Relaxed point defects in Mo2SeS3 (P63/mmc)

Each is one defect in a periodic cell, named by the atoms that it adds and removes. Nearby atoms may have rearranged, and its site needn't be the most stable one. Unless it was free, the lattice is the bulk crystal's, which may come from another functional.

One Mo vacancy (Mo23S36Se12, charge -2, atomic moments summing to 1.5 μB), relaxed in r2SCAN+rVV10:
71
Lattice="9.6126 5.5498 0 0 11.0997 0 0 0 12.6381" pbc="T T T"
Se 6.382 3.688 1.481
Se 3.217 9.269 1.471
S 1.638 0.978 1.634
Se 0.014 3.603 1.574
S 3.188 3.7 1.602
S 7.887 6.45 1.607
S 1.573 6.504 1.607
S 4.738 6.46 1.598
S 6.454 9.226 1.623
S 4.837 12.011 1.607
S 8.036 12.063 1.598
S 9.611 14.896 1.633
Mo 8.03 10.238 3.148
Mo 4.744 4.633 3.158
Mo 1.645 4.664 3.161
Mo 7.966 4.678 3.16
Mo 6.334 7.339 3.154
Mo 3.175 7.386 3.157
Mo 4.857 10.178 3.156
Mo 1.63 10.261 3.165
Mo 6.419 12.905 3.16
Mo 3.245 12.961 3.155
Mo 9.606 13.005 3.159
S 1.63 0.969 4.68
Se 0.025 3.595 4.738
S 3.189 3.697 4.715
S 1.577 6.507 4.709
S 4.742 6.462 4.714
S 7.889 6.458 4.704
S 6.459 9.225 4.681
S 4.834 12.009 4.709
S 8.039 12.051 4.716
S 9.611 14.892 4.691
Se 6.381 3.687 4.839
Se 3.226 9.264 4.845
Se 0.006 7.395 7.788
Se 6.415 7.392 7.782
Se 3.208 12.941 7.785
S 0.002 1.843 7.927
S 1.604 4.617 7.925
S 4.813 4.617 7.928
S 3.207 7.393 7.928
S 1.608 10.171 7.926
S 4.814 10.167 7.928
S 8.021 10.165 7.925
S 6.414 12.943 7.928
S 8.014 15.72 7.925
Mo 0.006 3.692 9.478
Mo 3.207 3.72 9.477
Mo 1.631 6.452 9.478
Mo 4.788 6.456 9.477
Mo 8.036 6.453 9.477
Mo 3.21 9.244 9.477
Mo 0.004 9.275 9.477
Mo 6.416 9.269 9.479
Mo 1.583 12.005 9.478
Mo 4.835 12.004 9.477
Mo 7.993 12.002 9.478
Mo 6.416 14.793 9.478
S 0.002 1.842 11.028
S 1.604 4.616 11.03
S 4.812 4.617 11.027
S 3.208 7.394 11.027
S 1.609 10.17 11.029
S 4.812 10.168 11.027
S 8.021 10.165 11.031
S 6.413 12.942 11.027
S 8.014 15.72 11.03
Se 0.005 7.396 11.168
Se 6.413 7.391 11.172
Se 3.207 12.942 11.17

One Mo vacancy (Mo23S36Se12, charge -1, atomic moments summing to 0.6 μB), loosely relaxed in r2SCAN+rVV10:
71
Lattice="9.6126 5.5498 0 0 11.0997 0 0 0 12.6381" pbc="T T T"
Se 6.393 3.691 1.484
Se 3.219 9.277 1.469
S 1.605 0.991 1.634
Se 0.019 3.589 1.573
S 3.2 3.705 1.595
S 7.865 6.442 1.586
S 1.577 6.495 1.609
S 4.739 6.465 1.607
S 6.466 9.213 1.633
S 0.001 9.334 1.626
S 4.829 12.014 1.607
S 8.038 12.059 1.598
Mo 3.229 1.872 3.158
Mo 1.663 4.647 3.159
Mo 4.751 4.634 3.158
Mo 7.994 4.673 3.158
Mo 6.352 7.319 3.158
Mo 3.171 7.39 3.158
Mo 4.858 10.183 3.157
Mo 8.052 10.241 3.157
Mo 1.626 10.287 3.159
Mo 6.417 12.907 3.158
Mo 9.611 13.002 3.158
S 1.601 0.992 4.676
Se 0.019 3.594 4.748
S 3.201 3.705 4.721
S 7.864 6.444 4.732
S 1.579 6.497 4.708
S 4.74 6.465 4.708
S 6.466 9.213 4.681
S 0.001 9.334 4.692
S 4.829 12.014 4.707
S 8.038 12.057 4.717
Se 6.393 3.69 4.832
Se 3.221 9.276 4.847
Se 0.006 7.395 7.79
Se 6.412 7.392 7.786
Se 3.207 12.941 7.787
S 0.001 1.843 7.928
S 1.604 4.617 7.926
S 4.812 4.617 7.929
S 3.206 7.394 7.928
S 1.608 10.17 7.927
S 4.813 10.168 7.928
S 8.021 10.166 7.925
S 6.413 12.943 7.928
S 8.014 15.719 7.926
Mo 0.005 3.691 9.477
Mo 3.207 3.72 9.477
Mo 1.63 6.453 9.478
Mo 4.786 6.456 9.477
Mo 8.036 6.453 9.477
Mo 3.21 9.244 9.477
Mo 0.004 9.274 9.477
Mo 6.415 9.27 9.477
Mo 1.582 12.005 9.477
Mo 4.835 12.004 9.477
Mo 7.992 12.003 9.478
Mo 6.415 14.792 9.477
S 0.001 1.842 11.026
S 1.603 4.616 11.029
S 4.811 4.617 11.025
S 3.207 7.394 11.026
S 1.608 10.17 11.028
S 4.812 10.168 11.026
S 8.02 10.165 11.03
S 6.413 12.943 11.026
S 8.013 15.72 11.028
Se 0.004 7.396 11.164
Se 6.411 7.392 11.167
Se 3.207 12.942 11.167

One interstitial S atom (Mo24S37Se12, charge -2), relaxed in r2SCAN+rVV10:
73
Lattice="9.6126 5.5498 0 0 11.0997 0 0 0 12.6381" pbc="T T T"
S -0.001 -0.001 -0.001
Se 0.003 3.677 1.577
Se 6.431 3.713 1.576
Se 3.184 9.264 1.579
S 3.21 3.689 1.713
S 1.588 6.482 1.714
S 4.818 6.485 1.708
S 8.021 6.473 1.75
S 6.407 9.238 1.708
S 4.796 12.037 1.715
S 8.024 12.029 1.712
S 0.008 9.246 1.765
S 1.615 12.027 1.771
Mo 0.006 1.818 3.3
Mo 3.22 1.864 3.313
Mo 1.632 4.637 3.256
Mo 4.784 4.649 3.254
Mo 3.2 7.371 3.255
Mo 6.396 7.409 3.308
Mo 1.578 10.192 3.309
Mo 4.831 10.196 3.255
Mo 7.981 10.185 3.254
Mo 6.415 12.921 3.256
Mo 9.61 12.934 3.313
Mo 8.044 15.74 3.298
S 3.21 3.726 4.82
S 1.616 6.463 4.818
S 4.791 6.47 4.816
S 8.005 6.48 4.847
S 6.406 9.268 4.816
S 4.827 12.021 4.819
S 7.993 12.011 4.82
S 1.612 0.932 4.854
Se -0.001 3.723 4.948
Se 6.391 3.693 4.946
S 0.001 9.241 4.853
Se 3.225 9.24 4.951
Se 0.003 7.374 7.689
Se 6.39 7.407 7.686
Se 3.224 12.954 7.69
S 0.001 1.856 7.783
S 1.621 4.636 7.817
S 4.787 4.626 7.818
S 3.208 7.379 7.821
S 1.61 10.167 7.79
S 4.824 10.176 7.821
S 7.998 10.184 7.819
S 6.404 12.92 7.816
S 8.002 15.715 7.782
Mo 1.57 0.906 9.339
Mo 0.005 3.713 9.323
Mo 8.037 6.455 9.328
Mo 3.219 9.238 9.329
Mo 6.394 14.782 9.323
Mo 9.609 14.829 9.336
Mo 3.199 3.726 9.381
Mo 1.634 6.461 9.382
Mo 4.784 6.451 9.381
Mo 6.415 9.276 9.382
Mo 4.83 11.998 9.383
Mo 7.983 12.01 9.381
S 1.591 4.618 10.924
S 4.819 4.609 10.921
S 8 4.62 10.866
S 3.208 7.409 10.928
S 9.606 7.401 10.872
S 1.594 10.173 10.887
S 4.797 10.161 10.929
S 8.027 10.165 10.922
S 6.405 12.957 10.923
Se 0 7.419 11.059
Se 6.431 7.382 11.057
Se 3.183 12.934 11.06

One interstitial S atom (Mo24S37Se12, charge -1, atomic moments summing to 0.7 μB), loosely relaxed in r2SCAN+rVV10:
73
Lattice="9.6126 5.5498 0 0 11.0997 0 0 0 12.6381" pbc="T T T"
S 0.001 11.098 -0.001
Se 6.367 3.748 1.568
Se 3.139 9.295 1.561
Se 9.557 9.268 1.569
S 1.539 0.979 1.743
S 3.159 3.73 1.7
S 1.538 6.51 1.695
S 4.762 6.52 1.71
S 6.351 9.273 1.711
S 4.747 12.072 1.701
S 7.964 12.057 1.693
S 9.545 14.861 1.727
S 7.905 6.547 1.787
Mo 1.578 4.67 3.243
Mo 3.143 7.405 3.243
Mo 4.777 10.232 3.246
Mo 7.93 10.223 3.25
Mo 6.365 12.956 3.243
Mo 3.163 1.901 3.289
Mo 4.73 4.68 3.252
Mo 7.972 4.686 3.287
Mo 9.551 7.414 3.293
Mo 6.322 7.455 3.316
Mo 1.522 10.234 3.27
Mo 9.552 12.973 3.273
S 1.558 0.963 4.828
S 3.154 3.75 4.809
S 1.552 6.502 4.795
S 4.721 6.501 4.819
S 7.946 6.517 4.846
S 6.35 9.317 4.82
S 4.771 12.06 4.801
S 7.953 12.054 4.803
S 9.562 14.828 4.817
Se 6.341 3.722 4.941
Se 3.161 9.279 4.929
Se 9.563 9.307 4.943
Se 0.051 7.339 7.694
Se 6.454 7.368 7.707
Se 3.273 12.925 7.695
S 0.052 1.818 7.82
S 1.662 4.593 7.833
S 4.844 4.587 7.835
S 3.264 7.329 7.817
S 1.668 10.13 7.791
S 4.894 10.146 7.817
S 8.062 10.144 7.842
S 6.46 12.896 7.827
S 8.057 15.683 7.809
Mo 0.063 9.233 9.344
Mo 3.293 9.192 9.32
Mo 1.643 11.961 9.35
Mo 6.451 14.746 9.348
Mo 0.062 3.674 9.364
Mo 3.25 3.691 9.393
Mo 1.685 6.423 9.387
Mo 4.838 6.414 9.39
Mo 8.093 6.413 9.367
Mo 6.471 9.242 9.393
Mo 4.885 11.967 9.385
Mo 8.037 11.977 9.393
S 1.71 10.1 10.85
S 0.07 1.786 10.91
S 1.651 4.59 10.943
S 4.867 4.575 10.936
S 3.263 7.374 10.926
S 4.853 10.127 10.926
S 8.077 10.137 10.941
S 6.456 12.917 10.937
S 8.075 15.668 10.894
Se 0.058 7.379 11.068
Se 6.476 7.352 11.075
Se 3.247 12.899 11.069

One interstitial Se atom (Mo24S36Se13, charge -2), relaxed in r2SCAN+rVV10:
73
Lattice="9.6126 5.5498 0 0 11.0997 0 0 0 12.6381" pbc="T T T"
Se 0.001 11.099 -0.001
Se 0.002 3.666 1.605
Se 6.439 3.717 1.604
Se 3.173 9.269 1.607
S 3.211 3.688 1.737
S 1.584 6.479 1.738
S 4.816 6.487 1.732
S 6.404 9.236 1.732
S 4.795 12.04 1.738
S 8.025 12.026 1.736
S 8.01 6.478 1.807
S 0.007 9.235 1.822
S 1.621 12.031 1.827
Mo 0.005 1.82 3.347
Mo 3.227 1.868 3.346
Mo 1.633 4.635 3.279
Mo 4.784 4.65 3.277
Mo 3.197 7.37 3.277
Mo 6.386 7.413 3.341
Mo 4.83 10.198 3.278
Mo 7.978 10.183 3.277
Mo 6.416 12.92 3.278
Mo 9.608 12.924 3.346
Mo 8.041 15.738 3.344
Mo 1.579 10.19 3.355
S 3.211 3.731 4.846
S 1.619 6.458 4.843
S 4.784 6.468 4.841
S 6.403 9.273 4.84
S 4.832 12.02 4.844
S 7.987 12.005 4.845
S 1.619 0.935 4.894
S 7.997 6.483 4.887
S 0 9.232 4.893
Se 6.382 3.687 4.973
Se 3.232 9.234 4.978
Se 9.611 9.281 4.975
S 0.002 1.865 7.743
Se 0.004 7.365 7.662
Se 6.382 7.412 7.658
S 1.618 10.163 7.75
Se 3.233 12.959 7.663
S 7.996 15.712 7.742
S 1.627 4.641 7.791
S 4.783 4.627 7.793
S 3.211 7.374 7.796
S 4.831 10.178 7.796
S 7.995 10.189 7.794
S 6.404 12.915 7.791
Mo 1.574 0.909 9.292
Mo 0.006 3.723 9.291
Mo 8.035 6.457 9.281
Mo 3.228 9.234 9.296
Mo 6.388 14.778 9.29
Mo 9.609 14.826 9.29
Mo 3.199 3.727 9.358
Mo 4.785 6.449 9.359
Mo 1.637 6.463 9.359
Mo 6.418 9.277 9.359
Mo 4.831 11.996 9.36
Mo 7.982 12.012 9.358
S 7.994 4.616 10.81
S 9.607 7.412 10.815
S 1.605 10.168 10.83
S 1.59 4.621 10.9
S 4.819 4.607 10.898
S 3.211 7.41 10.905
S 4.799 10.159 10.905
S 8.03 10.168 10.898
S 6.403 12.959 10.9
Se 0 7.43 11.031
Se 6.441 7.378 11.03
Se 3.175 12.929 11.033

One interstitial Se atom (Mo24S36Se13, charge -1, atomic moments summing to 0.8 μB), loosely relaxed in r2SCAN+rVV10:
73
Lattice="9.6126 5.5498 0 0 11.0997 0 0 0 12.6381" pbc="T T T"
Se 0.001 11.098 -0.001
Se 6.386 3.756 1.574
Se 3.14 9.307 1.569
Se 9.57 9.259 1.576
S 3.173 3.729 1.707
S 1.548 6.51 1.696
S 4.773 6.525 1.71
S 6.359 9.275 1.711
S 4.758 12.079 1.708
S 7.976 12.058 1.694
S 1.584 0.998 1.798
S 7.916 6.555 1.817
S 9.563 14.853 1.768
Mo 1.59 4.674 3.245
Mo 3.153 7.408 3.243
Mo 4.789 10.236 3.248
Mo 7.94 10.225 3.248
Mo 6.378 12.959 3.244
Mo 3.188 1.912 3.314
Mo 4.74 4.685 3.253
Mo 7.978 4.689 3.311
Mo 9.568 7.421 3.322
Mo 6.329 7.461 3.326
Mo 1.546 10.238 3.305
Mo 9.564 12.966 3.281
S 3.168 3.767 4.818
S 1.567 6.502 4.797
S 4.728 6.504 4.82
S 6.362 9.323 4.821
S 4.794 12.058 4.811
S 7.96 12.051 4.805
S 9.572 14.823 4.833
S 1.578 0.973 4.857
Se 6.344 3.722 4.945
S 7.951 6.525 4.864
Se 3.182 9.275 4.939
Se 9.573 9.321 4.949
Se 0.042 7.326 7.688
Se 6.432 7.372 7.698
Se 3.27 12.925 7.691
S 0.042 1.823 7.804
S 1.654 4.596 7.832
S 4.82 4.589 7.826
S 3.253 7.324 7.816
S 1.664 10.122 7.773
S 4.887 10.142 7.817
S 8.048 10.145 7.839
S 6.447 12.88 7.819
S 8.036 15.674 7.78
Mo 8.069 6.409 9.332
Mo 0.047 9.226 9.315
Mo 3.286 9.186 9.31
Mo 1.637 11.958 9.325
Mo 6.426 14.734 9.323
Mo 0.051 3.681 9.356
Mo 3.237 3.688 9.392
Mo 1.675 6.422 9.389
Mo 4.826 6.411 9.389
Mo 6.462 9.238 9.394
Mo 4.875 11.961 9.384
Mo 8.025 11.973 9.392
S 1.698 10.092 10.82
S 8.03 15.649 10.839
S 0.052 1.794 10.868
S 1.639 4.589 10.943
S 4.857 4.568 10.929
S 3.255 7.372 10.926
S 4.842 10.121 10.927
S 8.067 10.136 10.941
S 6.442 12.917 10.929
Se 6.475 7.34 11.068
Se 0.044 7.388 11.061
Se 3.228 12.89 11.062

One interstitial Mo atom (Mo25S36Se12, charge +4), loosely relaxed in r2SCAN+rVV10:
73
Lattice="9.6126 5.5498 0 0 11.0997 0 0 0 12.6381" pbc="T T T"
Se 3.203 9.23 1.477
Se 9.593 9.261 1.477
Se 6.382 14.78 1.5
S 3.207 3.707 1.618
S 7.954 6.407 1.619
S 1.592 6.461 1.618
S 4.777 6.464 1.628
S 6.386 9.25 1.618
S 1.618 12.016 1.573
S 4.819 12.023 1.621
S 7.99 12.01 1.627
S 9.539 14.825 1.602
Mo 9.59 7.366 3.141
Mo 1.571 10.171 3.148
Mo 3.204 12.946 3.148
Mo 1.615 4.626 3.162
Mo 4.765 4.635 3.182
Mo 7.983 4.612 3.223
Mo 3.182 7.364 3.169
Mo 6.376 7.403 3.16
Mo 4.812 10.186 3.165
Mo 7.962 10.177 3.168
Mo 6.399 12.918 3.185
Mo 9.601 12.93 3.153
S 1.585 0.917 4.682
S 3.187 3.683 4.714
S 1.579 6.461 4.71
S 4.789 6.481 4.723
S 7.989 6.482 4.713
S 6.385 9.243 4.718
S 4.782 12.021 4.717
S 8.013 12.013 4.719
S 9.608 14.781 4.709
Se 9.599 9.224 4.842
Se 6.373 3.683 4.896
Se 3.175 9.251 4.853
Se 0.019 7.405 7.766
Se 6.455 7.388 7.804
Se 3.234 12.961 7.753
S 0.009 1.859 7.936
S 1.607 4.631 7.916
S 4.83 4.625 7.927
S 3.238 7.405 7.921
S 1.627 10.168 7.915
S 4.824 10.162 7.918
S 8.031 10.184 7.92
S 6.424 12.968 7.918
S 8.025 4.634 7.954
Mo 1.629 12.028 9.43
Mo 0.013 3.724 9.48
Mo 3.219 3.733 9.46
Mo 1.651 6.469 9.459
Mo 4.803 6.46 9.478
Mo 8.059 6.466 9.521
Mo 3.232 9.245 9.477
Mo 0.025 9.256 9.459
Mo 6.433 9.285 9.473
Mo 4.846 12.007 9.456
Mo 8.003 12.023 9.462
Mo 6.412 14.794 9.491
S 0.087 1.891 11.031
S 1.628 4.649 11.01
S 4.803 4.624 11.022
S 3.222 7.397 11.016
S 1.617 10.198 11.02
S 4.829 10.181 11.012
S 8.021 10.2 11.019
S 6.41 12.932 11.013
Se 3.239 12.96 11.144
S 8.033 15.677 11.062
Se 0.02 7.385 11.153
Se 6.409 7.418 11.165
Mo 9.592 5.628 12.613

One interstitial Mo atom (Mo25S36Se12, charge +2, atomic moments summing to 3.6 μB), relaxed in r2SCAN+rVV10:
73
Lattice="9.6126 5.5498 0 0 11.0997 0 0 0 12.6381" pbc="T T T"
Mo 0.001 11.098 0
Se 6.39 3.696 1.494
Se 3.2 9.236 1.502
Se 9.595 9.253 1.499
S 3.203 3.708 1.627
S 1.592 6.452 1.636
S 4.779 6.478 1.641
S 7.959 6.489 1.643
S 6.382 9.253 1.643
S 4.812 12.024 1.628
S 7.998 12.005 1.633
S 9.593 14.776 1.644
S 1.582 0.921 1.655
Mo 3.215 1.861 3.17
Mo 1.617 4.624 3.184
Mo 4.769 4.64 3.182
Mo 8.007 4.632 3.197
Mo 3.181 7.364 3.191
Mo 6.363 7.412 3.205
Mo 9.586 7.381 3.2
Mo 1.572 10.171 3.199
Mo 4.812 10.194 3.188
Mo 7.967 10.182 3.187
Mo 6.404 12.918 3.179
Mo 9.598 12.914 3.19
S 1.6 0.927 4.722
S 3.2 3.689 4.731
S 1.586 6.457 4.74
S 4.779 6.47 4.745
S 7.983 6.476 4.739
S 6.385 9.257 4.745
S 4.795 12.034 4.731
S 7.998 12.014 4.738
S 9.597 14.782 4.731
Se 6.392 3.694 4.872
Se 3.191 9.245 4.879
Se 9.598 9.248 4.877
Se 0.017 7.399 7.76
Se 6.424 7.401 7.757
Se 3.223 12.952 7.765
S 0.018 1.865 7.905
S 1.617 4.632 7.899
S 4.82 4.613 7.905
S 3.23 7.389 7.892
S 1.631 10.171 7.898
S 4.835 10.177 7.891
S 8.029 10.19 7.897
S 6.415 12.958 7.905
S 8.014 15.72 7.914
Mo 0.016 3.732 9.446
Mo 1.648 6.465 9.45
Mo 4.803 6.452 9.449
Mo 8.043 6.476 9.437
Mo 3.251 9.234 9.432
Mo 0.029 9.266 9.436
Mo 6.434 9.282 9.446
Mo 1.607 12.014 9.44
Mo 3.211 3.729 9.457
Mo 4.845 12.007 9.455
Mo 7.997 12.023 9.453
Mo 6.4 14.786 9.466
S 0.022 1.871 10.992
S 1.617 4.641 11.004
S 4.803 4.623 11.008
S 3.233 7.394 10.994
S 1.655 10.158 10.994
S 4.835 10.169 10.996
S 8.022 10.194 11.001
S 6.412 12.938 11.01
S 8.033 15.726 10.981
Se 0.02 7.394 11.138
Se 6.414 7.41 11.134
Se 3.225 12.951 11.142

One interstitial Mo atom (Mo25S36Se12, charge +3, atomic moments summing to 2.7 μB), relaxed in r2SCAN+rVV10:
73
Lattice="9.6126 5.5498 0 0 11.0997 0 0 0 12.6381" pbc="T T T"
Mo 0.001 11.099 -0.001
Se 6.4 3.697 1.481
Se 3.204 9.247 1.485
Se 9.609 9.254 1.482
S 1.593 0.922 1.642
S 3.214 3.712 1.611
S 1.601 6.457 1.613
S 4.784 6.479 1.614
S 8.006 6.474 1.635
S 6.391 9.262 1.613
S 4.819 12.03 1.613
S 8.002 12.005 1.611
S 9.607 14.804 1.641
Mo 3.223 1.866 3.156
Mo 1.627 4.631 3.164
Mo 4.781 4.645 3.164
Mo 8.015 4.632 3.194
Mo 3.192 7.371 3.165
Mo 6.375 7.415 3.158
Mo 9.606 7.387 3.195
Mo 1.587 10.18 3.196
Mo 4.823 10.195 3.165
Mo 7.977 10.182 3.163
Mo 6.413 12.92 3.164
Mo 9.605 12.92 3.156
S 1.615 0.936 4.72
S 3.209 3.699 4.714
S 1.59 6.467 4.714
S 4.796 6.48 4.716
S 7.985 6.486 4.721
S 6.396 9.25 4.716
S 4.804 12.034 4.714
S 8.011 12.016 4.715
S 9.607 14.777 4.72
Se 6.395 3.694 4.863
Se 3.207 9.245 4.864
Se 9.608 9.259 4.863
Se 0.007 7.387 7.774
Se 6.407 7.402 7.772
Se 3.22 12.952 7.774
S 0.007 1.869 7.917
S 1.604 4.631 7.922
S 4.81 4.613 7.923
S 3.218 7.396 7.921
S 1.63 10.16 7.916
S 4.818 10.167 7.921
S 8.024 10.18 7.923
S 6.405 12.948 7.922
S 7.999 15.711 7.917
Mo 8.028 6.467 9.44
Mo 0.009 9.259 9.442
Mo 1.6 12.015 9.442
Mo 0.009 3.727 9.48
Mo 3.201 3.726 9.473
Mo 1.637 6.465 9.473
Mo 4.792 6.452 9.472
Mo 3.239 9.232 9.479
Mo 6.423 9.276 9.472
Mo 4.834 12.001 9.473
Mo 7.988 12.016 9.472
Mo 6.391 14.781 9.48
S 0.007 1.843 10.995
S 1.612 4.641 11.026
S 4.796 4.617 11.024
S 3.224 7.385 11.024
S 1.608 10.173 11.001
S 4.831 10.168 11.023
S 8.013 10.19 11.023
S 6.4 12.935 11.025
S 8.022 15.724 10.994
Se 0.006 7.393 11.155
Se 6.411 7.4 11.152
Se 3.214 12.95 11.155

One interstitial Mo atom (Mo25S36Se12, charge +1, atomic moments summing to 0.9 μB), relaxed in r2SCAN+rVV10:
73
Lattice="9.6126 5.5498 0 0 11.0997 0 0 0 12.6381" pbc="T T T"
Mo 9.611 5.55 -0.001
Se 6.421 3.708 1.487
Se 9.61 9.23 1.488
Se 3.182 9.26 1.493
S 3.208 3.701 1.61
S 1.596 6.468 1.612
S 4.797 6.478 1.614
S 6.399 9.252 1.613
S 4.808 12.03 1.611
S 8.009 12.017 1.61
S 8.048 6.449 1.669
S 0.001 9.305 1.676
S 1.556 11.993 1.675
Mo 3.213 1.86 3.161
Mo 1.622 4.634 3.162
Mo 4.781 4.639 3.162
Mo 8.005 4.623 3.244
Mo 3.198 7.374 3.164
Mo 6.389 7.409 3.164
Mo 9.609 7.4 3.241
Mo 4.823 10.189 3.164
Mo 7.983 10.185 3.162
Mo 6.408 12.924 3.162
Mo 9.606 12.933 3.162
Mo 1.603 10.172 3.253
S 3.204 3.703 4.709
S 1.597 6.47 4.711
S 4.798 6.474 4.711
S 6.403 9.253 4.711
S 4.805 12.027 4.71
S 8.005 12.019 4.71
S 1.626 0.942 4.756
S 7.98 6.49 4.753
S 9.608 14.767 4.757
Se 6.37 3.68 4.88
Se 3.238 9.228 4.885
Se 9.609 9.287 4.879
Se 0.006 7.36 7.758
Se 6.377 7.419 7.751
Se 3.244 12.967 7.757
S 0.007 1.88 7.88
S 1.609 4.628 7.927
S 4.81 4.62 7.926
S 3.212 7.394 7.925
S 1.634 10.156 7.883
S 4.817 10.173 7.925
S 8.018 10.176 7.926
S 6.41 12.944 7.927
S 7.989 15.705 7.881
Mo 8.012 6.475 9.383
Mo 0.006 9.247 9.396
Mo 1.609 12.023 9.393
Mo 0.008 3.714 9.475
Mo 3.206 3.723 9.474
Mo 1.632 6.461 9.475
Mo 4.792 6.457 9.472
Mo 3.226 9.238 9.472
Mo 6.417 9.273 9.472
Mo 4.834 12.007 9.475
Mo 7.993 12.013 9.474
Mo 6.401 14.787 9.475
S 0.001 1.792 10.96
S 1.605 4.63 11.026
S 4.807 4.617 11.026
S 8.059 4.654 10.962
S 3.216 7.394 11.023
S 1.567 10.197 10.968
S 4.818 10.168 11.023
S 8.019 10.179 11.025
S 6.406 12.946 11.027
Se 0.005 7.417 11.149
Se 6.433 7.386 11.143
Se 3.194 12.938 11.15

Se in place of one Mo atom (Mo23S36Se13, charge -1, atomic moments summing to 0.8 μB), loosely relaxed in r2SCAN+rVV10:
72
Lattice="9.6126 5.5498 0 0 11.0997 0 0 0 12.6381" pbc="T T T"
Se 9.545 9.393 1.414
Se 6.36 3.704 1.47
Se 3.222 9.214 1.461
S 3.16 3.681 1.611
S 4.748 6.444 1.604
S 7.907 6.446 1.625
S 1.567 6.501 1.613
S 6.404 9.222 1.631
S 1.704 11.909 1.55
S 4.818 12.004 1.604
S 7.977 12.084 1.595
S 9.58 14.825 1.622
Se 0.507 2.114 3.157
Mo 4.735 4.629 3.162
Mo 7.971 4.63 3.163
Mo 1.595 4.688 3.162
Mo 6.334 7.345 3.162
Mo 3.178 7.365 3.161
Mo 1.605 10.105 3.161
Mo 4.827 10.167 3.162
Mo 7.931 10.286 3.162
Mo 3.246 12.907 3.161
Mo 6.373 12.935 3.162
Mo 9.576 12.978 3.162
S 3.16 3.68 4.712
S 4.749 6.444 4.72
S 7.906 6.446 4.701
S 1.568 6.5 4.71
S 6.403 9.221 4.693
S 4.818 12.004 4.719
S 7.978 12.083 4.729
S 9.581 14.826 4.703
S 1.704 11.91 4.769
Se 6.358 3.702 4.855
Se 3.221 9.213 4.862
Se 9.545 9.391 4.909
Se 0.014 7.389 7.792
Se 6.424 7.386 7.787
Se 3.219 12.938 7.793
S 0.012 1.839 7.93
S 1.617 4.613 7.931
S 4.823 4.613 7.931
S 3.217 7.388 7.931
S 1.615 10.162 7.931
S 4.82 10.162 7.929
S 8.025 10.162 7.931
S 6.422 12.939 7.93
S 8.024 15.715 7.929
Mo 0.015 3.687 9.48
Mo 3.22 3.717 9.48
Mo 1.64 6.448 9.48
Mo 8.047 6.449 9.48
Mo 4.798 6.45 9.48
Mo 3.219 9.237 9.48
Mo 0.012 9.267 9.481
Mo 6.421 9.263 9.479
Mo 1.591 12 9.48
Mo 4.846 11.998 9.479
Mo 8 11.999 9.479
Mo 6.425 14.789 9.48
S 0.013 1.838 11.031
S 1.617 4.613 11.029
S 4.823 4.614 11.029
S 3.218 7.388 11.028
S 1.617 10.162 11.029
S 4.82 10.162 11.029
S 8.024 10.161 11.027
S 6.422 12.938 11.028
S 8.023 15.715 11.032
Se 0.013 7.388 11.169
Se 6.423 7.387 11.172
Se 3.219 12.938 11.166

Mo in place of one S atom (Mo25S35Se12, charge +2, atomic moments summing to 1.8 μB), relaxed in r2SCAN+rVV10:
72
Lattice="9.6126 5.5498 0 0 11.0997 0 0 0 12.6381" pbc="T T T"
Se 3.188 9.214 1.518
Se 9.596 9.224 1.532
Se 6.395 14.764 1.519
S 3.19 3.67 1.666
S 1.586 6.431 1.667
S 4.798 6.449 1.662
S 7.985 6.443 1.659
S 6.395 9.219 1.669
S 1.592 11.99 1.668
S 4.785 11.999 1.662
S 7.993 11.975 1.668
S 9.596 14.753 1.654
Mo 1.616 4.595 3.229
Mo 4.772 4.612 3.21
Mo 3.191 7.338 3.21
Mo 9.587 7.339 3.192
Mo 6.394 7.373 3.223
Mo 1.554 10.138 3.208
Mo 7.968 10.144 3.233
Mo 4.809 10.161 3.212
Mo 3.195 12.929 3.222
Mo 6.394 12.885 3.211
Mo 9.594 12.907 3.213
Mo 8.027 15.701 3.208
S 1.559 11.988 4.749
S 3.207 3.678 4.765
S 1.589 6.442 4.76
S 4.791 6.445 4.76
S 8.015 6.433 4.774
S 6.378 9.223 4.767
S 4.793 11.996 4.762
S 7.991 11.99 4.763
S 9.594 14.752 4.755
Se 3.186 9.214 4.891
Se 9.611 9.182 4.939
Se 6.398 14.767 4.89
Mo 0.662 1.357 7.07
Se 3.111 1.942 7.684
Se 6.467 7.45 7.729
Se 9.604 13.002 7.742
S 1.512 10.279 7.834
S 1.567 4.648 7.875
S 4.787 4.669 7.867
S 8.044 4.725 7.854
S 3.206 7.453 7.874
S 4.82 10.209 7.859
S 8.035 10.172 7.866
S 6.392 12.977 7.869
Mo 6.401 3.749 9.398
Mo 3.171 3.78 9.428
Mo 1.619 6.511 9.416
Mo 4.799 6.506 9.408
Mo 8.095 6.543 9.414
Mo 9.608 9.231 9.419
Mo 3.215 9.321 9.406
Mo 6.43 9.309 9.41
Mo 4.797 12.031 9.408
Mo 7.987 12.036 9.409
Mo 9.588 14.89 9.436
Mo 1.595 0.942 9.52
S 6.396 12.987 10.944
S 0.018 1.884 10.995
S 1.573 4.665 10.97
S 4.811 4.675 10.954
S 7.993 4.694 10.96
S 3.215 7.454 10.953
S 1.605 10.184 11.008
S 4.813 10.214 10.964
S 8.042 10.195 10.965
Se 6.439 7.43 11.101
Se 9.597 12.986 11.104
Se 3.231 1.915 11.151
